Relaxed structures from a DFT study of interstitial O at the prismatic ⟨a⟩ edge dislocation in Ti (P63/mmc)

They can include metastable forms and reference structures, such as a clean host or a free molecule. Learned potentials proposed many of the starting structures, and made any amorphous part.

The defect in the dipole's cell (OTi648), relaxed in PBEsol with the first 424 atoms held:
649
Lattice="39.0903 0 0 1.3669 30.2865 0 0 0 9.1859" pbc="T T T"
Ti 35.373 1.464 0.001
Ti 38.375 1.549 0.001
Ti 2.349 1.72 0.001
Ti 5.351 1.794 0.001
Ti 8.366 1.8 0.001
Ti 11.387 1.804 0.001
Ti 30.874 3.868 0.001
Ti 33.861 3.909 0.001
Ti 36.849 3.979 0.001
Ti 0.764 4.079 0.001
Ti 3.854 4.269 0.001
Ti 6.862 4.295 0.001
Ti 9.87 4.295 0.001
Ti 12.877 4.305 0.001
Ti 15.878 4.289 0.001
Ti 26.432 6.398 0.001
Ti 29.382 6.362 0.001
Ti 32.337 6.375 0.001
Ti 35.302 6.436 0.001
Ti 23.477 6.478 0.001
Ti 38.282 6.525 0.001
Ti 2.228 6.642 0.002
Ti 20.506 6.574 0.001
Ti 17.483 6.685 0.001
Ti 5.391 6.898 0.001
Ti 8.375 6.884 0.002
Ti 11.351 6.891 0.001
Ti 14.333 6.92 0.001
Ti 27.943 8.894 0.002
Ti 30.827 8.877 0.002
Ti 33.71 8.913 0.002
Ti 25.071 8.961 0.001
Ti 36.578 9 0.001
Ti 22.211 9.059 0.001
Ti 39.423 9.109 0.001
Ti 19.377 9.171 0.001
Ti 3.113 9.296 0.001
Ti 16.602 9.344 0.001
Ti 5.839 9.607 0.001
Ti 8.523 9.632 0
Ti 11.192 9.638 0.001
Ti 13.875 9.627 0
Ti 29.385 11.42 0.002
Ti 32.224 11.43 0.001
Ti 26.554 11.479 0.002
Ti 35.054 11.508 0.001
Ti 23.729 11.575 0.001
Ti 37.869 11.627 0.001
Ti 20.923 11.703 0.001
Ti 1.561 11.802 0.001
Ti 18.141 11.864 0.001
Ti 4.327 12.024 0.001
Ti 15.372 12.058 0
Ti 7.117 12.158 0
Ti 9.85 12.176 0
Ti 12.583 12.172 0
Ti 27.993 14.013 0.002
Ti 30.789 13.971 0.002
Ti 33.586 14.032 0.001
Ti 36.386 14.142 0.001
Ti 39.161 14.312 0.001
Ti 19.621 14.385 0.001
Ti 2.85 14.49 0
Ti 16.836 14.532 0
Ti 5.649 14.619 0
Ti 14.035 14.642 0
Ti 8.451 14.713 0
Ti 11.234 14.721 0
Ti 34.924 16.655 0.001
Ti 37.693 16.821 0.001
Ti 1.383 16.986 0.001
Ti 4.19 17.102 0
Ti 15.478 17.134 0
Ti 7.008 17.199 0
Ti 12.66 17.216 0
Ti 9.834 17.254 0
Ti 36.209 19.306 0.001
Ti 38.987 19.47 0.001
Ti 2.712 19.585 0
Ti 5.546 19.679 0
Ti 8.393 19.742 0
Ti 14.098 19.705 0
Ti 11.25 19.751 0
Ti 37.467 21.936 0.001
Ti 1.205 22.046 0.001
Ti 4.048 22.139 0
Ti 6.919 22.209 0
Ti 9.806 22.24 0
Ti 12.693 22.23 0
Ti 38.474 24.483 0.001
Ti 2.381 24.583 0.001
Ti 5.343 24.656 0.001
Ti 8.299 24.703 0.001
Ti 11.252 24.716 0.001
Ti 36.793 26.791 0.001
Ti 39.858 26.967 0.001
Ti 3.774 27.076 0.001
Ti 6.763 27.138 0.001
Ti 9.754 27.17 0.001
Ti 12.748 27.167 0.001
Ti 38.268 29.313 0.001
Ti 2.236 29.48 0.001
Ti 5.241 29.573 0.001
Ti 8.236 29.614 0.001
Ti 11.249 29.623 0.001
Ti 33.896 0.686 2.298
Ti 36.899 0.769 2.298
Ti 0.867 0.935 2.298
Ti 3.864 1.004 2.298
Ti 6.856 1.041 2.298
Ti 9.875 1.048 2.298
Ti 12.889 1.037 2.298
Ti 32.376 3.125 2.298
Ti 35.368 3.178 2.298
Ti 38.373 3.281 2.298
Ti 2.346 3.454 2.298
Ti 5.339 3.489 2.298
Ti 8.357 3.471 2.298
Ti 11.383 3.473 2.298
Ti 14.395 3.491 2.297
Ti 27.9 5.572 2.298
Ti 30.854 5.567 2.298
Ti 33.814 5.604 2.298
Ti 36.776 5.669 2.298
Ti 0.678 5.772 2.298
Ti 19.022 5.796 2.297
Ti 3.771 5.925 2.298
Ti 6.843 5.861 2.298
Ti 9.865 5.852 2.298
Ti 12.887 5.869 2.298
Ti 15.95 5.94 2.297
Ti 29.377 8.042 2.298
Ti 23.627 8.146 2.298
Ti 26.494 8.072 2.298
Ti 32.266 8.056 2.298
Ti 35.148 8.111 2.298
Ti 20.787 8.239 2.297
Ti 38.002 8.199 2.298
Ti 1.756 8.311 2.298
Ti 7.156 8.42 2.299
Ti 9.861 8.409 2.297
Ti 12.566 8.43 2.298
Ti 17.958 8.35 2.297
Ti 4.507 8.522 2.297
Ti 15.214 8.545 2.297
Ti 27.948 10.547 2.298
Ti 30.805 10.533 2.298
Ti 25.107 10.613 2.298
Ti 33.66 10.571 2.298
Ti 22.278 10.708 2.297
Ti 36.501 10.655 2.298
Ti 19.467 10.822 2.297
Ti 39.325 10.765 2.298
Ti 3.027 10.933 2.298
Ti 8.491 11.031 2.296
Ti 11.216 11.036 2.297
Ti 16.682 10.976 2.297
Ti 5.783 11.106 2.297
Ti 13.925 11.126 2.296
Ti 29.373 13.038 2.298
Ti 26.55 13.103 2.298
Ti 32.21 13.051 2.298
Ti 35.032 13.135 2.298
Ti 23.738 13.198 2.298
Ti 37.844 13.247 2.298
Ti 20.94 13.322 2.297
Ti 1.539 13.408 2.297
Ti 18.159 13.468 2.297
Ti 4.312 13.583 2.297
Ti 15.382 13.616 2.296
Ti 7.101 13.678 2.296
Ti 9.845 13.676 2.296
Ti 12.59 13.691 2.296
Ti 33.584 15.617 2.298
Ti 36.382 15.738 2.298
Ti 39.16 15.911 2.297
Ti 2.842 16.089 2.297
Ti 16.836 16.133 2.297
Ti 5.642 16.208 2.297
Ti 14.029 16.231 2.296
Ti 8.444 16.283 2.297
Ti 11.225 16.29 2.296
Ti 34.911 18.2 2.297
Ti 37.671 18.414 2.297
Ti 1.352 18.601 2.297
Ti 4.16 18.729 2.297
Ti 6.988 18.82 2.297
Ti 12.653 18.835 2.297
Ti 9.82 18.866 2.297
Ti 36.125 20.921 2.298
Ti 38.881 21.12 2.297
Ti 2.621 21.239 2.297
Ti 5.482 21.335 2.297
Ti 8.358 21.395 2.297
Ti 11.242 21.402 2.297
Ti 36.908 23.605 2.297
Ti 39.953 23.716 2.297
Ti 3.851 23.811 2.297
Ti 6.816 23.886 2.297
Ti 9.772 23.919 2.297
Ti 12.721 23.905 2.297
Ti 38.375 26.168 2.297
Ti 2.291 26.268 2.297
Ti 5.279 26.346 2.297
Ti 8.265 26.399 2.297
Ti 11.247 26.414 2.297
Ti 36.784 28.528 2.297
Ti 39.85 28.698 2.297
Ti 3.764 28.789 2.297
Ti 6.75 28.849 2.297
Ti 9.744 28.885 2.297
Ti 12.745 28.879 2.297
Ti 35.373 1.464 4.594
Ti 38.375 1.549 4.594
Ti 2.349 1.72 4.594
Ti 5.351 1.794 4.594
Ti 8.366 1.8 4.594
Ti 11.387 1.803 4.594
Ti 30.874 3.868 4.594
Ti 33.861 3.909 4.594
Ti 36.849 3.979 4.594
Ti 0.764 4.079 4.594
Ti 3.854 4.269 4.594
Ti 6.862 4.295 4.594
Ti 9.87 4.295 4.594
Ti 12.877 4.305 4.594
Ti 15.878 4.289 4.594
Ti 26.432 6.398 4.594
Ti 29.382 6.362 4.594
Ti 32.337 6.375 4.594
Ti 35.302 6.436 4.594
Ti 23.477 6.478 4.594
Ti 38.282 6.525 4.594
Ti 2.228 6.642 4.595
Ti 20.506 6.574 4.594
Ti 17.483 6.685 4.594
Ti 5.39 6.898 4.594
Ti 8.375 6.884 4.595
Ti 11.351 6.89 4.594
Ti 14.332 6.92 4.594
Ti 27.943 8.894 4.594
Ti 30.827 8.877 4.595
Ti 33.71 8.913 4.595
Ti 25.071 8.961 4.594
Ti 36.578 9 4.594
Ti 22.211 9.059 4.594
Ti 39.423 9.109 4.594
Ti 19.377 9.171 4.594
Ti 3.113 9.296 4.594
Ti 16.602 9.344 4.594
Ti 5.839 9.607 4.594
Ti 8.523 9.632 4.593
Ti 11.192 9.638 4.594
Ti 13.875 9.628 4.593
Ti 29.385 11.419 4.595
Ti 32.224 11.43 4.594
Ti 26.554 11.479 4.594
Ti 35.054 11.508 4.594
Ti 23.729 11.575 4.594
Ti 37.869 11.626 4.594
Ti 20.923 11.703 4.594
Ti 1.561 11.802 4.594
Ti 18.142 11.864 4.594
Ti 4.327 12.024 4.593
Ti 15.372 12.058 4.593
Ti 7.117 12.158 4.593
Ti 9.85 12.176 4.593
Ti 12.583 12.172 4.593
Ti 27.993 14.013 4.594
Ti 30.789 13.971 4.595
Ti 33.586 14.032 4.594
Ti 36.386 14.142 4.594
Ti 39.161 14.313 4.594
Ti 19.621 14.385 4.594
Ti 2.85 14.49 4.593
Ti 16.836 14.532 4.593
Ti 5.649 14.619 4.593
Ti 14.035 14.642 4.593
Ti 8.451 14.714 4.593
Ti 11.234 14.721 4.593
Ti 34.924 16.655 4.594
Ti 37.693 16.821 4.594
Ti 1.383 16.986 4.594
Ti 4.19 17.102 4.593
Ti 15.478 17.134 4.593
Ti 7.008 17.199 4.593
Ti 12.66 17.216 4.593
Ti 9.834 17.254 4.593
Ti 36.209 19.306 4.594
Ti 38.987 19.47 4.594
Ti 2.712 19.585 4.593
Ti 5.546 19.679 4.593
Ti 8.393 19.742 4.593
Ti 14.098 19.705 4.593
Ti 11.25 19.751 4.593
Ti 37.467 21.935 4.594
Ti 1.205 22.046 4.594
Ti 4.048 22.139 4.593
Ti 6.919 22.209 4.593
Ti 9.806 22.24 4.593
Ti 12.693 22.23 4.593
Ti 38.474 24.483 4.594
Ti 2.381 24.582 4.593
Ti 5.343 24.656 4.594
Ti 8.299 24.703 4.593
Ti 11.252 24.716 4.593
Ti 36.793 26.791 4.594
Ti 39.858 26.967 4.594
Ti 3.774 27.076 4.594
Ti 6.763 27.138 4.594
Ti 9.754 27.17 4.594
Ti 12.748 27.167 4.594
Ti 38.268 29.313 4.594
Ti 2.236 29.48 4.594
Ti 5.241 29.573 4.594
Ti 8.236 29.614 4.594
Ti 11.249 29.623 4.594
Ti 33.896 0.685 6.891
Ti 36.899 0.769 6.89
Ti 0.867 0.935 6.891
Ti 3.864 1.004 6.89
Ti 6.856 1.041 6.891
Ti 9.875 1.048 6.891
Ti 12.889 1.037 6.89
Ti 32.376 3.125 6.891
Ti 35.368 3.178 6.891
Ti 38.373 3.281 6.891
Ti 2.346 3.454 6.891
Ti 5.339 3.489 6.891
Ti 8.357 3.471 6.891
Ti 11.383 3.473 6.891
Ti 14.395 3.491 6.89
Ti 27.901 5.572 6.891
Ti 30.854 5.567 6.891
Ti 33.814 5.604 6.891
Ti 36.776 5.669 6.891
Ti 0.678 5.773 6.891
Ti 19.022 5.796 6.89
Ti 3.771 5.925 6.891
Ti 6.843 5.861 6.89
Ti 9.865 5.852 6.891
Ti 12.887 5.869 6.891
Ti 15.95 5.94 6.89
Ti 29.377 8.042 6.891
Ti 23.627 8.146 6.891
Ti 26.494 8.072 6.891
Ti 32.266 8.056 6.891
Ti 35.148 8.111 6.891
Ti 20.787 8.239 6.89
Ti 38.002 8.199 6.891
Ti 1.756 8.311 6.891
Ti 7.156 8.42 6.893
Ti 9.861 8.409 6.89
Ti 12.566 8.43 6.89
Ti 17.958 8.35 6.89
Ti 4.507 8.522 6.89
Ti 15.214 8.545 6.89
Ti 27.948 10.547 6.891
Ti 30.805 10.533 6.891
Ti 25.107 10.613 6.891
Ti 33.66 10.571 6.891
Ti 22.278 10.708 6.89
Ti 36.501 10.655 6.891
Ti 19.467 10.822 6.89
Ti 39.325 10.765 6.891
Ti 3.027 10.933 6.891
Ti 8.491 11.031 6.889
Ti 11.216 11.037 6.89
Ti 16.682 10.977 6.89
Ti 5.783 11.106 6.89
Ti 13.925 11.126 6.889
Ti 29.373 13.038 6.891
Ti 26.55 13.103 6.891
Ti 32.21 13.051 6.891
Ti 35.033 13.135 6.891
Ti 23.738 13.198 6.891
Ti 37.844 13.247 6.891
Ti 20.94 13.322 6.89
Ti 1.539 13.408 6.89
Ti 18.159 13.468 6.89
Ti 4.312 13.583 6.89
Ti 15.382 13.616 6.889
Ti 7.101 13.678 6.889
Ti 9.845 13.676 6.89
Ti 12.59 13.691 6.889
Ti 33.584 15.617 6.891
Ti 36.382 15.738 6.891
Ti 39.16 15.911 6.89
Ti 2.842 16.089 6.89
Ti 16.835 16.133 6.89
Ti 5.642 16.209 6.89
Ti 14.029 16.231 6.89
Ti 8.444 16.283 6.89
Ti 11.226 16.29 6.89
Ti 34.912 18.2 6.89
Ti 37.67 18.414 6.89
Ti 1.352 18.601 6.89
Ti 4.16 18.729 6.89
Ti 6.988 18.82 6.89
Ti 12.653 18.835 6.89
Ti 9.82 18.866 6.89
Ti 36.125 20.92 6.891
Ti 38.881 21.12 6.891
Ti 2.621 21.239 6.89
Ti 5.482 21.335 6.89
Ti 8.358 21.395 6.89
Ti 11.242 21.402 6.89
Ti 36.907 23.605 6.89
Ti 39.953 23.716 6.89
Ti 3.851 23.811 6.89
Ti 6.816 23.886 6.89
Ti 9.772 23.919 6.89
Ti 12.721 23.905 6.89
Ti 38.375 26.168 6.89
Ti 2.291 26.268 6.89
Ti 5.279 26.346 6.89
Ti 8.265 26.399 6.89
Ti 11.247 26.414 6.89
Ti 36.784 28.528 6.89
Ti 39.85 28.698 6.89
Ti 3.764 28.789 6.89
Ti 6.75 28.849 6.89
Ti 9.744 28.885 6.89
Ti 12.745 28.879 6.89
Ti 26.395 1.428 0.002
Ti 29.396 1.395 0.003
Ti 32.389 1.413 0.001
Ti 23.41 1.468 0.001
Ti 20.423 1.58 0.002
Ti 17.389 1.726 0.001
Ti 14.398 1.8 0
Ti 24.916 3.931 0.001
Ti 27.894 3.877 0.001
Ti 21.933 4.013 0.001
Ti 18.944 4.116 0
Ti 25.191 14.099 0.001
Ti 22.399 14.225 0.002
Ti 26.639 16.621 0.004
Ti 32.142 16.575 0
Ti 21.079 16.898 0.004
Ti 18.287 17.034 0.002
Ti 28.048 19.192 0.009
Ti 33.467 19.152 0.007
Ti 22.55 19.389 0.011
Ti 16.931 19.625 0
Ti 34.739 21.74 0.002
Ti 26.724 21.802 0.048
Ti 29.404 21.864 0.008
Ti 32.099 21.857 0.007
Ti 21.248 21.995 0.002
Ti 18.416 22.093 0.005
Ti 35.35 24.342 0.002
Ti 29.288 24.424 -0.001
Ti 32.301 24.417 0
Ti 17.149 24.63 0.001
Ti 14.201 24.69 0.002
Ti 27.771 26.819 0.004
Ti 30.788 26.81 0.006
Ti 33.804 26.784 0.001
Ti 21.72 26.937 0.006
Ti 18.711 27.056 0.002
Ti 32.279 29.233 0.001
Ti 26.278 29.266 0
Ti 35.277 29.255 0.002
Ti 14.258 29.614 0.001
Ti 17.249 29.569 0.001
Ti 24.746 23.483 2.229
Ti 24.874 0.693 2.298
Ti 27.877 0.661 2.295
Ti 30.896 0.658 2.299
Ti 21.882 0.769 2.298
Ti 18.861 0.908 2.293
Ti 15.872 0.993 2.298
Ti 26.387 3.133 2.301
Ti 29.38 3.109 2.298
Ti 23.4 3.187 2.293
Ti 20.408 3.292 2.3
Ti 17.379 3.45 2.298
Ti 24.948 5.62 2.298
Ti 21.999 5.694 2.298
Ti 30.779 15.546 2.297
Ti 27.984 15.588 2.298
Ti 25.183 15.69 2.298
Ti 22.397 15.829 2.297
Ti 19.616 15.989 2.298
Ti 29.399 18.091 2.294
Ti 32.131 18.092 2.295
Ti 26.639 18.155 2.298
Ti 23.87 18.314 2.294
Ti 21.092 18.52 2.297
Ti 18.304 18.659 2.298
Ti 15.484 18.758 2.297
Ti 28.09 20.637 2.304
Ti 30.75 20.636 2.283
Ti 33.416 20.627 2.307
Ti 25.369 20.767 2.29
Ti 22.657 21.068 2.293
Ti 19.839 21.17 2.298
Ti 16.983 21.277 2.297
Ti 14.12 21.358 2.297
Ti 33.75 23.349 2.3
Ti 27.802 23.374 2.292
Ti 30.777 23.391 2.299
Ti 21.6 23.665 2.286
Ti 15.673 23.845 2.297
Ti 18.637 23.764 2.297
Ti 26.228 26.003 2.286
Ti 29.258 25.977 2.293
Ti 32.277 25.975 2.298
Ti 35.279 25.987 2.298
Ti 23.261 26.1 2.277
Ti 20.19 26.213 2.285
Ti 17.203 26.312 2.296
Ti 14.228 26.381 2.298
Ti 24.729 28.532 2.257
Ti 27.752 28.484 2.298
Ti 30.76 28.48 2.299
Ti 33.778 28.473 2.297
Ti 21.701 28.655 2.294
Ti 15.733 28.831 2.296
Ti 18.713 28.761 2.297
O 24.706 25.157 3.438
Ti 26.395 1.416 4.595
Ti 29.39 1.394 4.593
Ti 32.389 1.413 4.595
Ti 23.411 1.488 4.599
Ti 20.423 1.568 4.593
Ti 17.395 1.723 4.592
Ti 14.399 1.801 4.594
Ti 24.91 3.932 4.594
Ti 27.895 3.878 4.594
Ti 21.938 4.012 4.593
Ti 18.943 4.117 4.593
Ti 25.19 14.1 4.595
Ti 22.399 14.225 4.593
Ti 26.636 16.622 4.593
Ti 29.405 16.58 4.593
Ti 32.142 16.575 4.593
Ti 23.856 16.746 4.597
Ti 21.079 16.899 4.59
Ti 18.287 17.034 4.592
Ti 25.324 19.238 4.602
Ti 28.053 19.179 4.597
Ti 30.764 19.235 4.579
Ti 33.466 19.152 4.601
Ti 22.555 19.392 4.582
Ti 19.753 19.525 4.6
Ti 16.931 19.625 4.593
Ti 34.738 21.74 4.596
Ti 24.044 21.84 4.634
Ti 26.744 21.762 4.598
Ti 29.402 21.859 4.603
Ti 32.098 21.858 4.594
Ti 21.253 21.984 4.599
Ti 18.42 22.091 4.589
Ti 15.566 22.177 4.594
Ti 35.349 24.342 4.593
Ti 23.169 24.417 4.596
Ti 26.208 24.371 4.636
Ti 29.27 24.421 4.611
Ti 32.296 24.416 4.596
Ti 20.111 24.544 4.609
Ti 17.151 24.629 4.593
Ti 14.203 24.69 4.592
Ti 27.772 26.791 4.604
Ti 30.776 26.806 4.593
Ti 33.801 26.785 4.595
Ti 21.713 26.909 4.595
Ti 18.726 27.05 4.589
Ti 15.738 27.128 4.594
Ti 29.262 29.242 4.596
Ti 32.28 29.229 4.595
Ti 23.283 29.32 4.593
Ti 26.239 29.261 4.595
Ti 35.275 29.254 4.593
Ti 20.245 29.466 4.594
Ti 14.26 29.612 4.593
Ti 17.248 29.566 4.592
Ti 24.753 26.833 4.658
Ti 24.881 0.696 6.889
Ti 27.882 0.667 6.893
Ti 30.893 0.659 6.89
Ti 21.873 0.771 6.888
Ti 18.858 0.914 6.892
Ti 15.874 0.993 6.888
Ti 26.386 3.135 6.888
Ti 29.381 3.108 6.891
Ti 23.4 3.192 6.895
Ti 20.409 3.293 6.887
Ti 17.377 3.451 6.889
Ti 24.949 5.62 6.891
Ti 21.998 5.695 6.89
Ti 30.78 15.545 6.891
Ti 27.983 15.587 6.89
Ti 25.185 15.693 6.891
Ti 22.392 15.827 6.89
Ti 19.616 15.991 6.89
Ti 26.643 18.149 6.891
Ti 29.4 18.091 6.889
Ti 32.131 18.092 6.888
Ti 23.864 18.335 6.889
Ti 21.098 18.503 6.889
Ti 18.299 18.652 6.89
Ti 15.481 18.76 6.889
Ti 28.091 20.618 6.897
Ti 30.751 20.632 6.876
Ti 33.415 20.629 6.9
Ti 25.405 20.806 6.895
Ti 22.623 21.014 6.89
Ti 19.828 21.18 6.892
Ti 16.985 21.275 6.889
Ti 14.118 21.356 6.889
Ti 27.814 23.344 6.889
Ti 30.783 23.382 6.891
Ti 33.755 23.351 6.891
Ti 24.698 23.532 6.909
Ti 21.633 23.643 6.877
Ti 15.667 23.849 6.89
Ti 18.621 23.753 6.887
Ti 26.292 26.001 6.89
Ti 29.272 25.981 6.896
Ti 32.274 25.977 6.891
Ti 35.279 25.985 6.89
Ti 23.173 26.102 6.886
Ti 20.181 26.229 6.893
Ti 17.208 26.31 6.888
Ti 14.226 26.379 6.889
Ti 27.741 28.488 6.88
Ti 30.761 28.475 6.889
Ti 33.781 28.474 6.892
Ti 21.71 28.65 6.877
Ti 24.731 28.551 6.909
Ti 15.731 28.833 6.891
Ti 18.705 28.759 6.886
Ti 29.404 16.582 9.185
Ti 23.855 16.743 9.182
Ti 25.325 19.227 9.179
Ti 30.763 19.237 9.175
Ti 19.752 19.524 9.182
Ti 24.037 21.824 9.16
Ti 15.565 22.177 9.184
Ti 23.07 24.42 9.184
Ti 26.288 24.393 9.182
Ti 20.1 24.539 9.173
Ti 24.752 26.782 9.179
Ti 15.734 27.127 9.184
Ti 29.265 29.237 9.184
Ti 23.239 29.332 9.184
Ti 20.242 29.46 9.18
